Relaxed structures: BaPt4Si4

Films of BaPt4Si4 with (001) faces were cut to different thicknesses. Each has the bulk's composition, and bare surfaces. Indices refer to the conventional cell of the ordered crystal (I4/m). The in-plane lattice was held at the bulk's, and all atoms relaxed.

BaPt4Si4 (I4/m), relaxed in PBEsol:
{"group": "I4/m", "cell": {"a": 8.44, "c": 4.6}, "sites": [["Ba", "2a", 0, 0, 0], ["Pt", "8h", 0.1642, 0.3136, 0.5], ["Si", "8h", 0.1125, 0.618, 0.5]]}

The (001) surface of BaPt4Si4 (I4/m), 4.6 Å film, relaxed in r2SCAN:
18
Lattice="8.5058 0 0 0 8.5058 0 0 0 15.3003" pbc="T T F"
Si 3.298 0.955 6.434
Si 7.551 3.298 6.434
Si 0.955 5.208 6.434
Si 5.208 7.551 6.434
Pt 5.7 1.446 6.579
Pt 1.446 2.806 6.579
Pt 7.06 5.7 6.579
Pt 2.806 7.06 6.579
Ba 4.253 4.253 7.645
Ba 0 0 7.655
Pt 2.807 1.447 8.721
Pt 7.059 2.807 8.721
Pt 1.447 5.699 8.721
Pt 5.699 7.059 8.721
Si 5.208 0.955 8.866
Si 0.955 3.298 8.866
Si 7.551 5.208 8.866
Si 3.298 7.551 8.866

The (001) surface of BaPt4Si4 (I4/m), 4.6 Å film, relaxed in PBEsol:
18
Lattice="8.4402 0 0 0 8.4402 0 0 0 15.3003" pbc="T T F"
Si 3.268 0.952 6.422
Si 7.488 3.268 6.422
Si 0.952 5.172 6.422
Si 5.172 7.488 6.422
Pt 5.663 1.443 6.591
Pt 1.443 2.777 6.591
Pt 6.997 5.663 6.591
Pt 2.777 6.997 6.591
Ba 4.22 4.22 7.647
Ba 0 0 7.653
Pt 2.777 1.443 8.709
Pt 6.997 2.777 8.709
Pt 1.443 5.663 8.709
Pt 5.663 6.997 8.709
Si 5.172 0.952 8.878
Si 0.952 3.268 8.878
Si 7.488 5.172 8.878
Si 3.268 7.488 8.878

The (001) surface of BaPt4Si4 (I4/m), 6.9 Å film, relaxed in r2SCAN:
27
Lattice="8.5058 0 0 0 8.5058 0 0 0 17.6003" pbc="T T F"
Ba 4.253 4.253 6.039
Si 3.287 0.935 6.446
Si 7.571 3.287 6.446
Si 0.935 5.219 6.446
Si 5.219 7.571 6.446
Pt 5.753 1.428 6.57
Pt 1.428 2.753 6.57
Pt 7.078 5.753 6.57
Pt 2.753 7.078 6.57
Ba 0 0 8.8
Si 5.189 1.002 8.8
Pt 2.842 1.499 8.8
Pt 7.007 2.842 8.8
Si 1.002 3.317 8.8
Si 7.504 5.189 8.8
Pt 1.499 5.664 8.8
Pt 5.664 7.007 8.8
Si 3.317 7.504 8.8
Pt 5.753 1.428 11.03
Pt 1.428 2.753 11.03
Pt 7.078 5.753 11.03
Pt 2.753 7.078 11.03
Si 3.287 0.935 11.154
Si 7.571 3.287 11.154
Si 0.935 5.219 11.154
Si 5.219 7.571 11.154
Ba 4.253 4.253 11.561

The (001) surface of BaPt4Si4 (I4/m), 6.9 Å film, relaxed in PBEsol:
27
Lattice="8.4402 0 0 0 8.4402 0 0 0 17.6003" pbc="T T F"
Ba 4.22 4.22 6.159
Si 3.252 0.932 6.445
Si 7.509 3.252 6.445
Si 0.932 5.188 6.445
Si 5.188 7.509 6.445
Pt 5.712 1.431 6.567
Pt 1.431 2.728 6.567
Pt 7.009 5.712 6.567
Pt 2.728 7.009 6.567
Ba 0 0 8.8
Si 5.151 0.989 8.8
Pt 2.806 1.491 8.8
Pt 6.949 2.806 8.8
Si 0.989 3.289 8.8
Si 7.451 5.151 8.8
Pt 1.491 5.634 8.8
Pt 5.634 6.949 8.8
Si 3.289 7.451 8.8
Pt 5.712 1.431 11.033
Pt 1.431 2.728 11.033
Pt 7.009 5.712 11.033
Pt 2.728 7.009 11.033
Si 3.252 0.932 11.155
Si 7.509 3.252 11.155
Si 0.932 5.188 11.155
Si 5.188 7.509 11.155
Ba 4.22 4.22 11.441

The (001) surface of BaPt4Si4 (I4/m), 9.2 Å film, relaxed in r2SCAN:
36
Lattice="8.5058 0 0 0 8.5058 0 0 0 19.9003" pbc="T T F"
Ba 4.253 4.253 6.058
Si 3.279 0.936 6.429
Si 7.57 3.279 6.429
Si 0.936 5.227 6.429
Si 5.227 7.57 6.429
Pt 5.721 1.475 6.571
Pt 1.475 2.785 6.571
Pt 7.031 5.721 6.571
Pt 2.785 7.031 6.571
Ba 0 0 7.565
Si 5.205 0.971 8.806
Pt 2.812 1.477 8.802
Pt 7.028 2.812 8.802
Si 0.971 3.3 8.806
Si 7.534 5.205 8.806
Pt 1.477 5.694 8.802
Pt 5.694 7.028 8.802
Si 3.3 7.534 8.806
Si 3.282 0.953 11.094
Pt 5.73 1.441 11.098
Pt 1.441 2.776 11.098
Si 7.553 3.282 11.094
Si 0.953 5.224 11.094
Pt 7.065 5.73 11.098
Pt 2.776 7.065 11.098
Si 5.224 7.553 11.094
Ba 4.253 4.253 12.335
Pt 2.778 1.468 13.329
Pt 7.038 2.778 13.329
Pt 1.468 5.728 13.329
Pt 5.728 7.038 13.329
Si 5.189 0.974 13.471
Si 0.974 3.317 13.471
Si 7.532 5.189 13.471
Si 3.317 7.532 13.471
Ba 0 0 13.842

The (001) surface of BaPt4Si4 (I4/m), 9.2 Å film, relaxed in PBEsol:
36
Lattice="8.4402 0 0 0 8.4402 0 0 0 19.9003" pbc="T T F"
Si 3.249 0.933 6.43
Si 7.508 3.249 6.43
Ba 4.22 4.22 6.381
Si 0.933 5.191 6.43
Si 5.191 7.508 6.43
Pt 5.689 1.465 6.565
Pt 1.465 2.751 6.565
Pt 6.975 5.689 6.565
Pt 2.751 6.975 6.565
Ba 0 0 7.599
Si 5.168 0.961 8.803
Pt 2.781 1.478 8.808
Pt 6.962 2.781 8.808
Si 0.961 3.272 8.803
Si 7.479 5.168 8.803
Pt 1.478 5.659 8.808
Pt 5.659 6.962 8.808
Si 3.272 7.479 8.803
Si 3.259 0.948 11.097
Pt 5.698 1.439 11.092
Pt 1.439 2.742 11.092
Si 7.493 3.259 11.097
Si 0.948 5.181 11.097
Pt 7.001 5.698 11.092
Pt 2.742 7.001 11.092
Si 5.181 7.493 11.097
Ba 4.22 4.22 12.301
Pt 2.755 1.469 13.335
Pt 6.971 2.755 13.335
Pt 1.469 5.685 13.335
Pt 5.685 6.971 13.335
Ba 0 0 13.519
Si 5.153 0.971 13.471
Si 0.971 3.288 13.471
Si 7.469 5.153 13.471
Si 3.288 7.469 13.471
